Relaxed surfaces of AuPt2Li2In3Ti3 (I-4m2)

Miller indices refer to the conventional cell with roughly a = 4.4 Å, c = 18.9 Å. A slab's termination, or an adsorbate's site, needn't be the most stable one. Unless it was free, the lattice is the bulk crystal's, which may come from another functional.

A (103) slab (3 Au, 9 In, 6 Li, 6 Pt and 9 Ti atoms), relaxed in r2SCAN with the first 11 atoms held:
33
Lattice="4.4497 0 0 -2.2249 11.6484 0 0 0 24.7531" pbc="T T F"
Ti 0 0.013 10.997
Ti 2.225 3.912 11.008
Ti 0 7.811 11.02
Pt 2.225 1.333 11.92
Pt 0 5.216 11.92
Au 2.225 9.099 11.92
In 0 2.637 12.832
In 2.225 6.542 12.847
In 0 10.38 12.816
Li 2.225 3.923 13.731
Li 0 0.077 13.756
Ti 0 2.68 7.508
Ti 2.225 6.475 7.546
Ti 0 10.266 7.64
Au 0 0.017 8.147
Pt 2.225 3.882 8.289
Pt 0 7.758 8.319
In 2.225 1.269 9.139
In 0 5.187 9.13
In 2.225 9.1 9.159
Li 0 2.626 10.176
Li 2.225 6.46 10.175
Ti 2.225 1.36 14.727
Ti 0 5.22 14.743
Ti 2.225 9.125 14.696
Pt 0 2.648 15.552
Au 2.225 6.51 15.56
Pt 0 10.445 15.567
In 0 7.828 16.156
In 0 0.084 16.385
In 2.225 3.964 16.424
Li 2.225 9.151 17.45
Li 2.225 1.37 17.515

A (001) slab (4 Au, 12 In, 8 Li, 8 Pt and 12 Ti atoms), relaxed in r2SCAN:
44
Lattice="6.2928 0 0 0 6.2928 0 0 0 33.793" pbc="T T F"
Au 0 0 7.648
In 1.729 1.729 8.778
In 4.564 4.564 8.778
Ti 4.658 1.635 8.975
Ti 1.635 4.658 8.975
Li 0 0 10.468
Pt 3.146 0 10.548
Pt 0 3.146 10.548
Li 3.146 3.146 10.653
Ti 1.563 1.563 12.119
In 4.73 1.563 12.128
In 1.563 4.73 12.128
Ti 4.73 4.73 12.119
Pt 0 0 13.724
Li 3.146 0 13.694
Li 0 3.146 13.694
Pt 3.146 3.146 13.701
In 1.579 1.579 15.333
Ti 4.721 1.572 15.325
Ti 1.572 4.721 15.325
In 4.714 4.714 15.333
Au 3.146 0 16.896
Au 0 3.146 16.896
Ti 1.575 1.575 18.468
In 4.725 1.567 18.46
In 1.567 4.725 18.46
Ti 4.718 4.718 18.468
Pt 0 0 20.092
Li 3.146 0 20.099
Li 0 3.146 20.099
Pt 3.146 3.146 20.069
In 1.583 1.583 21.665
Ti 4.71 1.583 21.674
Ti 1.583 4.71 21.674
In 4.709 4.709 21.665
Li 0 0 23.14
Pt 3.146 0 23.245
Pt 0 3.146 23.245
Li 3.146 3.146 23.325
Ti 1.511 1.511 24.818
Ti 4.781 4.781 24.818
In 4.876 1.417 25.015
In 1.417 4.876 25.015
Au 3.146 3.146 26.145

A (103) slab (3 Au, 9 In, 6 Li, 6 Pt and 9 Ti atoms), relaxed in r2SCAN with the first 13 atoms held:
33
Lattice="4.4497 0 0 -2.2249 11.6484 0 0 0 25.6146" pbc="T T F"
Li 0 0.077 10.997
Li 2.225 3.923 10.971
Ti 2.225 1.362 11.896
Ti 0 5.262 11.907
Ti 2.225 9.111 11.884
Pt 0 2.667 12.808
Au 2.225 6.549 12.807
Pt 0 10.431 12.807
In 0 0.087 13.719
In 2.225 3.993 13.735
In 0 7.831 13.703
Li 2.225 1.373 14.618
Li 2.225 9.175 14.644
Li 0 2.669 7.296
Ti 0 0.044 8.344
Ti 2.225 4.055 8.405
Ti 0 7.72 8.526
Pt 2.225 1.399 8.928
Au 2.225 9.11 9.034
Pt 0 5.205 9.124
In 0 10.431 10.015
In 0 2.612 10.052
In 2.225 6.559 10.074
Ti 0 10.459 15.64
Ti 0 2.685 15.68
Ti 2.225 6.586 15.682
Pt 0 0.079 16.444
Au 2.225 3.964 16.439
Pt 0 7.938 16.374
In 0 5.345 17.118
In 2.225 1.416 17.324
In 2.225 9.096 17.306
Li 0 10.455 18.428

A (101) slab (3 Au, 9 In, 6 Li, 6 Pt and 9 Ti atoms), relaxed in r2SCAN with the first 11 atoms held:
33
Lattice="4.4497 0 0 -2.2249 9.8023 0 0 0 26.9893" pbc="T T F"
Ti 0 1.025 11.684
Pt 2.225 2.593 12.049
In 0 4.144 12.41
Li 2.225 5.671 12.766
Ti 0 7.262 13.137
Au 2.225 8.792 13.494
In 2.225 0.513 13.849
Li 0 2.111 14.221
Ti 2.225 3.639 14.577
Pt 0 5.189 14.938
In 2.225 6.764 15.306
Li 2.225 6.964 7.268
Ti 0 2.253 7.522
Pt 2.225 3.564 8.001
In 0 5.291 7.972
Au 2.225 9.688 8.906
Ti 0 8.191 8.994
In 2.225 1.384 9.571
Li 0 3.228 9.968
Ti 2.225 4.801 10.2
Pt 0 6.226 10.667
In 2.225 7.817 10.941
Ti 0 0.032 16.109
Pt 2.225 1.586 16.335
In 0 3.063 16.672
Li 2.225 4.684 17.032
Ti 0 6.289 17.617
Au 2.225 7.769 17.9
In 0 9.443 18.307
Ti 2.225 2.571 18.735
Pt 0 4.155 19.049
In 2.225 5.549 19.687
Li 2.225 9.667 19.94

A (101) slab (3 Au, 9 In, 6 Li, 6 Pt and 9 Ti atoms), relaxed in r2SCAN with the first 11 atoms held:
33
Lattice="4.4497 0 0 -2.2249 9.8023 0 0 0 26.9893" pbc="T T F"
Ti 0 1.025 11.684
Pt 2.225 2.593 12.049
In 0 4.144 12.41
Li 2.225 5.671 12.766
Ti 0 7.262 13.137
Au 2.225 8.792 13.494
In 2.225 0.513 13.849
Li 0 2.111 14.221
Ti 2.225 3.639 14.577
Pt 0 5.189 14.938
In 2.225 6.764 15.306
Li 2.225 6.99 7.241
Ti 0 2.255 7.52
Pt 2.225 3.565 8.003
In 0 5.307 7.955
Au 2.225 9.682 8.902
Ti 0 8.183 8.982
In 2.225 1.382 9.571
Li 0 3.233 9.961
Ti 2.225 4.805 10.196
Pt 0 6.225 10.668
In 2.225 7.817 10.94
Ti 0 0.033 16.12
Pt 2.225 1.587 16.334
In 0 3.065 16.672
Li 2.225 4.685 17.027
Ti 0 6.281 17.616
Au 2.225 7.762 17.905
In 0 9.411 18.271
Ti 2.225 2.574 18.742
Pt 0 4.134 19.055
In 2.225 5.537 19.682
Li 0 0.055 19.863

A (114) slab (8 Au, 24 In, 16 Li, 16 Pt and 24 Ti atoms), relaxed in r2SCAN with the first 34 atoms held:
88
Lattice="11.859 0 0 -3.3392 12.1346 0 0 0 25.2081" pbc="T T F"
Li 4.27 4.439 10.84
Li 2.601 10.506 10.84
Pt 5.124 1.41 10.853
Pt 3.454 7.477 10.853
In 2.59 2.344 11.291
Ti 1.755 5.378 11.291
In 0.921 8.412 11.291
Ti 0.086 11.445 11.291
Pt 0.891 0.245 11.728
Li 0.075 3.284 11.741
Pt -0.778 6.313 11.728
Li -1.594 9.351 11.741
In 10.196 1.174 12.151
Ti 9.367 4.209 12.155
In 8.526 7.241 12.151
Ti 7.697 10.277 12.155
Au 6.85 5.148 12.604
Au 5.18 11.216 12.604
In 6.009 0.022 13.057
Ti 5.168 3.054 13.053
In 4.339 6.089 13.057
Ti 3.499 9.121 13.053
Li 3.436 0.945 13.467
Pt 2.619 3.984 13.48
Li 1.766 7.013 13.467
Pt 0.95 10.052 13.48
Ti 0.921 1.885 13.918
In 0.086 4.919 13.918
Ti -0.749 7.952 13.918
In -1.584 10.986 13.918
Pt 10.246 2.82 14.355
Li 9.43 5.858 14.368
Pt 8.576 8.887 14.355
Li 7.76 11.926 14.368
Li 6.28 1.949 6.85
Li -0.515 10.576 6.954
In 8.898 1.047 7.384
Au 11.479 0.082 7.453
Li 6.445 9.485 7.735
Ti 8.397 3.813 7.965
Li 0.894 6.638 8.018
In 8.076 6.548 8.169
Pt 6.023 4.675 8.454
In 3.556 5.911 8.454
In 1.645 12.019 8.468
Pt 4.281 11.048 8.599
Ti 4.292 2.802 8.814
Ti 2.689 8.884 8.789
Pt 0.252 9.669 9.143
Pt 1.755 3.868 9.294
In -0.861 4.793 9.364
In -2.21 10.795 9.368
Ti 0.209 1.679 9.507
Ti -1.479 7.744 9.58
Ti 6.873 11.683 9.676
Au 9.494 2.498 9.911
Au 7.852 8.69 9.92
Ti 5.954 6.556 10.319
Ti 7.564 0.544 10.422
In 6.938 3.387 10.549
In 5.263 9.417 10.5
In 7.703 3.544 14.68
In 6.006 9.667 14.675
Ti 6.908 6.891 14.781
Ti 8.562 0.747 14.901
Au 5.841 1.617 15.286
Au 4.26 7.588 15.301
Ti 5.191 4.694 15.543
Ti 0.823 11.657 15.616
Ti 2.457 5.577 15.7
In 1.762 8.761 15.844
In 3.235 2.54 15.875
Pt 0.005 6.609 15.931
Pt 1.703 0.333 16.028
Ti 10.2 4.463 16.396
Ti 8.547 10.503 16.404
Pt 7.759 5.421 16.581
In 11.037 1.389 16.661
In 9.379 7.619 16.797
Pt 6.087 11.244 16.784
In 3.376 11.798 17.059
Ti 4.502 9.28 17.249
Li -0.617 9.589 17.332
Li 6.759 2.995 17.452
Au 3.838 4.589 17.753
In 5.633 6.698 17.803
Li 1.888 1.069 18.335
Li 7.248 8.964 18.512

A (102) slab (6 Au, 18 In, 12 Li, 12 Pt and 18 Ti atoms), relaxed in r2SCAN with the first 30 atoms held:
66
Lattice="4.4497 0 0 0 21.0652 0 0 0 27.4916" pbc="T T F"
Ti 0 0.484 11.383
Pt 0 5.769 11.392
In 0 11.01 11.38
Li 0 16.281 11.382
Pt 2.225 1.944 12.064
In 2.225 7.235 12.075
Li 2.225 12.497 12.073
Ti 2.225 17.761 12.072
In 0 3.386 12.736
Ti 0 13.919 12.736
Au 0 19.185 12.736
Li 2.225 4.808 13.399
Ti 2.225 10.077 13.4
Pt 2.225 15.362 13.408
In 2.225 20.603 13.397
Li 0 1.025 14.09
Ti 0 6.289 14.089
Pt 0 11.536 14.08
In 0 16.828 14.092
Ti 2.225 2.446 14.753
Au 2.225 7.713 14.753
In 2.225 12.979 14.753
Pt 0 3.889 15.425
In 0 9.13 15.413
Li 0 14.401 15.415
Ti 0 19.669 15.416
Pt 2.225 0.064 16.097
In 2.225 5.356 16.108
Li 2.225 10.617 16.106
Ti 2.225 15.882 16.105
Ti 0 2.552 7.559
Li 2.225 14.378 8.003
Pt 2.225 3.735 8.274
Li 2.225 7.216 8.301
Ti 2.225 19.571 8.264
Au 0 21.04 8.525
In 0 5.435 8.586
Ti 0 15.954 8.841
Pt 2.225 17.208 9.343
In 2.225 1.309 9.41
Ti 2.225 11.962 9.474
Pt 0 13.408 9.826
In 0 18.725 10.022
Li 0 3.01 10.152
Ti 0 8.067 10.264
Au 2.225 9.533 10.535
Ti 2.225 4.47 10.687
In 2.225 14.817 10.701
In 0 1.441 16.693
Au 0 17.312 16.758
Ti 0 12.04 16.87
Li 2.225 2.934 17.361
Pt 2.225 13.444 17.415
In 2.225 18.789 17.533
Ti 2.225 8.203 17.589
Pt 0 9.653 18.032
In 0 14.925 18.03
Ti 0 4.291 18.279
Ti 2.225 0.481 18.605
In 2.225 10.985 18.727
Au 2.225 5.677 18.807
In 0 7.196 19.207
Li 0 18.737 19.155
Pt 0 1.942 19.279
Li 0 12.549 19.598
In 2.225 3.2 20.174

A (102) slab (6 Au, 18 In, 12 Li, 12 Pt and 18 Ti atoms), relaxed in r2SCAN with the first 30 atoms held:
66
Lattice="4.4497 0 0 0 21.0652 0 0 0 27.4916" pbc="T T F"
Ti 0 0.484 11.383
Pt 0 5.769 11.392
In 0 11.01 11.38
Li 0 16.281 11.382
Pt 2.225 1.944 12.064
In 2.225 7.235 12.075
Li 2.225 12.497 12.073
Ti 2.225 17.761 12.072
In 0 3.386 12.736
Ti 0 13.919 12.736
Au 0 19.185 12.736
Li 2.225 4.808 13.399
Ti 2.225 10.077 13.4
Pt 2.225 15.362 13.408
In 2.225 20.603 13.397
Li 0 1.025 14.09
Ti 0 6.289 14.089
Pt 0 11.536 14.08
In 0 16.828 14.092
Ti 2.225 2.446 14.753
Au 2.225 7.713 14.753
In 2.225 12.979 14.753
Pt 0 3.889 15.425
In 0 9.13 15.413
Li 0 14.401 15.415
Ti 0 19.669 15.416
Pt 2.225 0.064 16.097
In 2.225 5.356 16.108
Li 2.225 10.617 16.106
Ti 2.225 15.882 16.105
Ti 0 2.553 7.561
Li 2.225 14.376 7.993
Pt 2.225 3.741 8.274
Li 2.225 7.252 8.295
Ti 2.225 19.572 8.267
Au 0 21.039 8.526
In 0 5.454 8.578
Ti 0 15.951 8.843
Pt 2.225 17.21 9.348
In 2.225 1.313 9.407
Ti 2.225 11.966 9.477
Pt 0 13.41 9.837
In 0 18.724 10.021
Li 0 3.016 10.15
Ti 0 8.066 10.258
Au 2.225 9.532 10.535
Ti 2.225 4.476 10.686
In 2.225 14.818 10.701
In 0 1.441 16.689
Au 0 17.31 16.758
Ti 0 12.04 16.868
Li 2.225 2.938 17.36
Pt 2.225 13.445 17.42
In 2.225 18.776 17.501
Ti 2.225 8.203 17.591
Pt 0 9.658 18.033
In 0 14.924 18.031
Ti 0 4.296 18.278
Ti 2.225 0.493 18.617
In 2.225 10.985 18.734
Au 2.225 5.676 18.81
Li 0 18.928 19.124
In 0 7.199 19.206
Pt 0 1.921 19.272
Li 0 12.547 19.603
In 2.225 3.193 20.164

A (112) slab (8 Au, 24 In, 16 Li, 16 Pt and 24 Ti atoms), relaxed in r2SCAN with the first 30 atoms held:
88
Lattice="10.0516 0 0 0 12.5857 0 0 0 25.6573" pbc="T T F"
Pt 4.075 0 11.335
Ti 9.081 1.573 11.328
Li 4.053 3.146 11.328
In 9.074 4.72 11.326
Pt 4.075 6.293 11.335
Ti 9.081 7.866 11.328
Li 4.053 9.439 11.328
In 9.074 11.012 11.326
In 2.071 1.573 12.331
Au 7.097 3.146 12.331
Ti 2.071 4.72 12.331
In 2.071 7.866 12.331
Au 7.097 9.439 12.331
Ti 2.071 11.012 12.331
Pt 0.067 0 13.327
Ti 5.112 1.573 13.333
Li 0.089 3.146 13.334
In 5.119 4.72 13.335
Pt 0.067 6.293 13.327
Ti 5.112 7.866 13.333
Li 0.089 9.439 13.334
In 5.119 11.012 13.335
Li 3.068 0 14.316
In 8.09 1.573 14.314
Pt 3.09 3.146 14.323
Ti 8.096 4.72 14.317
Li 3.068 6.293 14.316
In 8.09 7.866 14.314
Pt 3.09 9.439 14.323
Ti 8.096 11.012 14.317
Li 3.134 2.743 6.723
Li 3.032 9.156 6.774
In 6.96 4.784 7.125
Li 4.451 6.068 7.154
Ti 6.976 7.633 7.508
Pt 2.22 0.203 7.608
Li 5.323 0.394 7.657
Pt 1.887 6.541 7.663
In 7.602 10.377 7.768
In 0.134 1.772 7.897
In 9.923 8.234 8.114
Ti 0.083 4.652 8.333
Pt 5.197 9.171 8.447
Ti 0.342 11.091 8.405
Pt 5.159 3.154 8.607
Ti 7.988 3.025 9.018
Au 8.294 0.029 9.237
In 3.047 4.682 9.243
In 3.266 10.953 9.202
Ti 3.118 1.626 9.346
Au 8.199 6.256 9.303
Ti 3.123 7.843 9.351
Li 1.124 0.109 10.323
Pt 1.002 3.144 10.336
Ti 6.052 4.793 10.309
Li 1.038 6.366 10.268
Pt 1.097 9.495 10.346
Ti 6.08 10.998 10.268
In 6.144 1.368 10.385
In 6.168 7.729 10.444
In 1.075 4.666 15.246
In 1.075 10.959 15.246
Au 6.108 0.001 15.395
Ti 1.141 1.62 15.393
Au 6.11 6.288 15.397
Ti 1.14 7.909 15.389
Li 9.196 0.069 16.299
Pt 9.102 3.183 16.293
Ti 3.973 4.675 16.32
Li 9.195 6.362 16.307
Pt 9.105 9.474 16.295
Ti 3.97 10.968 16.318
In 4.059 1.559 16.432
In 4.06 7.851 16.43
Ti 7.065 1.926 17.111
Ti 7.065 8.221 17.108
Pt 1.977 6.208 17.179
Pt 1.975 12.503 17.18
In 7.315 5.038 17.661
In 7.316 11.336 17.658
Ti 0.256 4.499 18.074
Ti 0.253 10.799 18.076
Au 5.174 3.425 18.221
Au 5.175 9.719 18.217
In 0.107 1.575 18.401
In 0.119 7.874 18.398
Li 2.789 2.146 18.855
Li 2.798 8.428 18.86

A (100) slab (5 Au, 15 In, 10 Li, 10 Pt and 15 Ti atoms), relaxed in r2SCAN:
55
Lattice="4.4497 0 0 0 19.093 0 0 0 23.5994" pbc="T T F"
Li 0 2.642 5.896
Li 0 15.955 6.15
In 2.225 1.67 7.233
In 2.225 7.757 7.218
In 2.225 14.495 7.2
Au 0 18.988 7.264
Ti 2.225 11.438 7.396
Ti 2.225 4.684 7.512
Pt 0 6.234 7.592
Pt 0 12.812 7.594
Ti 2.225 17.562 7.603
Ti 0 1.602 9.43
Au 2.225 9.547 9.422
Ti 0 7.982 9.49
Ti 0 14.486 9.48
Pt 2.225 3.146 9.618
In 0 11.092 9.65
Li 2.225 12.917 9.591
Pt 2.225 15.972 9.635
In 0 17.556 9.586
In 0 4.666 9.686
Li 2.225 6.344 9.669
Au 0 0.025 11.8
In 2.225 1.509 11.8
Li 0 3.029 11.8
Ti 2.225 4.742 11.8
Pt 0 6.413 11.8
In 2.225 8.073 11.8
Ti 2.225 11.163 11.8
Pt 0 12.748 11.8
In 2.225 14.321 11.8
Li 0 15.884 11.8
Ti 2.225 17.554 11.8
In 0 4.666 13.914
Li 2.225 6.344 13.93
In 0 11.092 13.95
Pt 2.225 3.146 13.982
Li 2.225 12.917 14.009
Pt 2.225 15.972 13.964
In 0 17.556 14.014
Ti 0 7.982 14.109
Ti 0 14.486 14.12
Ti 0 1.602 14.169
Au 2.225 9.547 14.177
Pt 0 6.234 16.008
Pt 0 12.812 16.006
Ti 2.225 17.562 15.996
Ti 2.225 4.684 16.088
Ti 2.225 11.438 16.203
Au 0 18.988 16.335
In 2.225 1.67 16.367
In 2.225 7.757 16.382
In 2.225 14.495 16.4
Li 0 15.955 17.449
Li 0 2.642 17.704

A (100) slab (5 Au, 15 In, 10 Li, 10 Pt and 15 Ti atoms), relaxed in r2SCAN:
55
Lattice="4.4497 0 0 0 19.093 0 0 0 23.5994" pbc="T T F"
Li 0 2.752 5.98
Li 0 15.942 6.121
In 2.225 7.757 7.212
In 2.225 14.5 7.179
In 2.225 1.642 7.251
Au 0 18.986 7.28
Ti 2.225 11.433 7.398
Ti 2.225 4.683 7.52
Pt 0 6.227 7.578
Pt 0 12.811 7.595
Ti 2.225 17.542 7.593
Ti 0 1.605 9.426
Au 2.225 9.541 9.423
Ti 0 7.977 9.488
Ti 0 14.48 9.481
Pt 2.225 3.148 9.622
Li 2.225 12.913 9.584
Pt 2.225 15.965 9.636
In 0 17.547 9.586
In 0 4.671 9.684
Li 2.225 6.35 9.671
In 0 11.088 9.65
Au 0 0.019 11.8
In 2.225 1.503 11.8
Li 0 3.025 11.8
Ti 2.225 4.742 11.8
Pt 0 6.413 11.8
In 2.225 8.073 11.8
Ti 2.225 11.162 11.8
Pt 0 12.748 11.8
In 2.225 14.316 11.8
Li 0 15.883 11.8
Ti 2.225 17.552 11.8
In 0 4.671 13.916
Li 2.225 6.35 13.929
In 0 11.088 13.949
Pt 2.225 3.148 13.978
Li 2.225 12.913 14.016
Pt 2.225 15.965 13.964
In 0 17.547 14.013
Ti 0 7.977 14.111
Ti 0 14.48 14.118
Ti 0 1.605 14.173
Au 2.225 9.541 14.177
Pt 0 6.227 16.021
Pt 0 12.811 16.005
Ti 2.225 17.542 16.006
Ti 2.225 4.683 16.08
Ti 2.225 11.433 16.202
In 2.225 1.642 16.348
Au 0 18.986 16.319
In 2.225 7.757 16.387
In 2.225 14.5 16.421
Li 0 15.942 17.479
Li 0 2.752 17.619

A (211) slab (6 Au, 18 In, 12 Li, 12 Pt and 18 Ti atoms), relaxed in r2SCAN with the first 24 atoms held:
66
Lattice="9.9499 0 0 2.985 9.5982 0 0 0 26.4085" pbc="T T F"
Pt 4.975 3.68 11.142
Ti 9.95 2.078 11.309
In 2.985 8.559 11.633
Pt 7.96 6.95 11.801
Ti 2.985 5.366 11.966
Li 7.96 3.806 12.129
In 2.985 2.174 12.299
Au 7.96 0.619 12.461
Ti 5.97 8.655 12.624
Li 10.945 7.03 12.793
In 5.97 5.47 12.956
Pt 10.945 3.886 13.121
Ti 5.97 2.284 13.288
In 8.955 8.765 13.613
Pt 3.98 7.156 13.78
Ti 8.955 5.573 13.945
Li 3.98 4.012 14.108
In 8.955 2.38 14.278
Au 3.98 0.825 14.44
Ti 11.94 8.861 14.603
Li 6.965 7.236 14.772
In 1.99 5.676 14.935
Pt 6.965 4.093 15.1
Ti 1.99 2.491 15.267
Li 7.053 3.678 7.458
Li 8.373 6.908 7.472
In 11.041 7.852 7.459
In 1.218 1.928 8.083
Ti 10.884 5.072 8.211
Pt 5.886 6.335 8.18
Au 6.16 0.1 8.548
Ti 3.876 8.141 8.587
In 3.894 4.698 8.708
Ti 9.007 0.374 9.075
Pt 9.132 3.491 9.262
Ti 4.127 1.784 9.485
In 6.992 8.352 9.578
Ti 7.078 5.163 9.93
Pt 12.012 6.697 9.85
In 6.971 2.086 10.22
Li 1.987 3.551 10.222
Au 1.969 0.428 10.408
Ti 9.913 8.353 10.591
Li 4.964 6.715 10.715
In 9.951 5.323 11.011
In 4.945 9.023 15.479
Pt 9.954 7.323 15.777
Ti 5.041 5.749 15.99
Li 9.924 4.112 16.131
In 4.883 2.646 16.376
Au 9.916 0.995 16.462
Li 2.968 7.479 16.574
Ti 8.033 8.972 16.614
Pt 2.962 4.469 17.046
Ti 7.845 2.642 17.086
In 7.889 5.911 17.053
Pt 5.944 7.729 17.606
Ti 10.884 5.809 17.885
In 11.033 8.891 17.896
Au 6.057 1.12 18.314
In 1.422 2.667 18.447
Ti 4.194 9.402 18.4
Pt 9.067 4.092 18.65
Li 5.976 4.27 18.715
In 3.774 6.466 18.796
Li 7.76 8.242 19.428

A (211) slab (6 Au, 18 In, 12 Li, 12 Pt and 18 Ti atoms), relaxed in r2SCAN with the first 24 atoms held:
66
Lattice="9.9499 0 0 2.985 9.5982 0 0 0 26.4085" pbc="T T F"
Pt 4.975 3.68 11.142
Ti 9.95 2.078 11.309
In 2.985 8.559 11.633
Pt 7.96 6.95 11.801
Ti 2.985 5.366 11.966
Li 7.96 3.806 12.129
In 2.985 2.174 12.299
Au 7.96 0.619 12.461
Ti 5.97 8.655 12.624
Li 10.945 7.03 12.793
In 5.97 5.47 12.956
Pt 10.945 3.886 13.121
Ti 5.97 2.284 13.288
In 8.955 8.765 13.613
Pt 3.98 7.156 13.78
Ti 8.955 5.573 13.945
Li 3.98 4.012 14.108
In 8.955 2.38 14.278
Au 3.98 0.825 14.44
Ti 11.94 8.861 14.603
Li 6.965 7.236 14.772
In 1.99 5.676 14.935
Pt 6.965 4.093 15.1
Ti 1.99 2.491 15.267
Li 7.039 3.589 7.485
Li 8.378 6.895 7.471
In 11.042 7.849 7.457
In 1.208 1.924 8.082
Ti 10.897 5.061 8.206
Pt 5.884 6.339 8.183
Au 6.157 0.103 8.539
Ti 3.881 8.135 8.584
In 3.893 4.702 8.713
Ti 9.003 0.358 9.09
Pt 9.129 3.492 9.266
Ti 4.123 1.79 9.473
In 6.995 8.355 9.581
Pt 12.013 6.699 9.85
Ti 7.077 5.159 9.933
In 6.968 2.081 10.226
Li 1.988 3.55 10.223
Au 1.968 0.428 10.405
Ti 9.911 8.349 10.588
Li 4.967 6.715 10.716
In 9.953 5.325 11.01
In 4.945 9.023 15.48
Pt 9.952 7.321 15.776
Ti 5.039 5.748 15.992
Li 9.928 4.115 16.135
In 4.881 2.647 16.375
Au 9.918 0.998 16.461
Li 2.973 7.476 16.576
Ti 8.036 8.971 16.612
Pt 2.957 4.468 17.049
Ti 7.849 2.647 17.09
In 7.889 5.908 17.054
Pt 5.944 7.724 17.604
Ti 10.887 5.822 17.884
In 11.033 8.898 17.886
Au 6.062 1.125 18.311
In 1.426 2.659 18.449
Ti 4.185 9.389 18.402
Pt 9.07 4.098 18.657
Li 5.942 4.24 18.716
In 3.773 6.461 18.807
Li 7.761 8.237 19.426

A (116) slab (5 Au, 15 In, 10 Li, 10 Pt and 15 Ti atoms), relaxed in r2SCAN:
55
Lattice="6.2928 0 0 0 13.4252 0 0 0 23.688" pbc="T T F"
Li 0.179 6.923 6.085
Li 0.217 11.336 6.287
In 1.488 4.676 7.161
In 1.511 9.072 7.236
In 1.532 0.177 7.259
Au 3.165 2.466 7.429
Ti 4.793 4.704 7.503
Pt 3.233 6.87 7.522
Ti 4.512 0.089 7.586
Ti 4.733 9.103 7.557
Pt 3.161 11.298 7.565
Ti 1.557 2.372 9.529
Ti 1.493 6.876 9.472
Ti 1.515 11.339 9.53
Au 6.27 0.186 9.581
In 4.707 2.399 9.646
Pt 0.013 4.601 9.605
Li 3.043 4.676 9.585
Li 3.037 9.075 9.63
Pt 6.289 9.091 9.648
In 4.775 6.854 9.663
In 4.788 11.344 9.689
In 1.577 0.149 11.779
Ti 4.701 0.175 11.82
In 1.593 4.652 11.844
Ti 4.704 4.652 11.844
Li 0.088 6.878 11.828
Pt 3.131 6.894 11.82
Au 3.129 11.365 11.844
Li 0.088 2.426 11.86
Pt 3.131 2.41 11.868
Ti 4.701 9.129 11.868
In 1.577 9.155 11.909
Pt 6.289 0.212 14.04
In 4.775 2.45 14.025
In 4.707 6.905 14.042
In 4.788 11.385 13.999
Li 3.037 0.228 14.058
Li 3.043 4.627 14.103
Pt 0.013 4.703 14.084
Au 6.27 9.118 14.107
Ti 1.493 2.428 14.216
Ti 1.557 6.932 14.159
Ti 1.515 11.39 14.158
Ti 4.733 0.201 16.131
Ti 4.512 9.214 16.102
Pt 3.161 11.431 16.123
Pt 3.233 2.434 16.166
Ti 4.793 4.6 16.185
Au 3.165 6.838 16.259
In 1.532 9.127 16.429
In 1.511 0.232 16.452
In 1.488 4.627 16.527
Li 0.217 11.393 17.401
Li 0.179 2.381 17.603

A (116) slab (5 Au, 15 In, 10 Li, 10 Pt and 15 Ti atoms), relaxed in r2SCAN:
55
Lattice="6.2928 0 0 0 13.4252 0 0 0 23.688" pbc="T T F"
Li 0.267 6.903 6.05
Li 0.226 11.329 6.263
In 1.475 4.652 7.161
In 1.507 9.071 7.223
In 1.526 0.168 7.252
Au 3.16 2.448 7.429
Ti 4.785 4.703 7.505
Pt 3.207 6.86 7.535
Ti 4.52 0.075 7.586
Ti 4.731 9.085 7.553
Pt 3.157 11.289 7.566
Ti 1.552 2.374 9.525
Ti 1.494 6.871 9.475
Ti 1.518 11.345 9.529
Au 6.27 0.183 9.583
In 4.703 2.394 9.643
Pt 0.005 4.599 9.611
Li 3.041 4.672 9.579
Li 3.031 9.075 9.623
Pt 6.291 9.091 9.649
In 4.772 6.855 9.663
In 4.788 11.339 9.688
In 1.576 0.148 11.781
Ti 4.699 0.177 11.822
In 1.59 4.652 11.844
Ti 4.698 4.652 11.844
Li 0.084 6.877 11.832
Pt 3.128 6.894 11.822
Au 3.131 11.365 11.844
Li 0.084 2.427 11.856
Pt 3.128 2.41 11.866
Ti 4.699 9.127 11.866
In 1.576 9.156 11.907
Pt 6.291 0.213 14.039
In 4.772 2.448 14.025
In 4.703 6.91 14.045
In 4.788 11.39 14
Li 3.031 0.229 14.065
Li 3.041 4.632 14.109
Pt 0.005 4.705 14.077
Au 6.27 9.121 14.105
Ti 1.494 2.433 14.213
Ti 1.552 6.93 14.163
Ti 1.518 11.384 14.159
Ti 4.731 0.219 16.135
Ti 4.52 9.229 16.102
Pt 3.157 11.44 16.122
Pt 3.207 2.444 16.153
Ti 4.785 4.601 16.183
Au 3.16 6.855 16.259
In 1.526 9.135 16.436
In 1.507 0.233 16.465
In 1.475 4.652 16.527
Li 0.226 11.4 17.425
Li 0.267 2.4 17.638
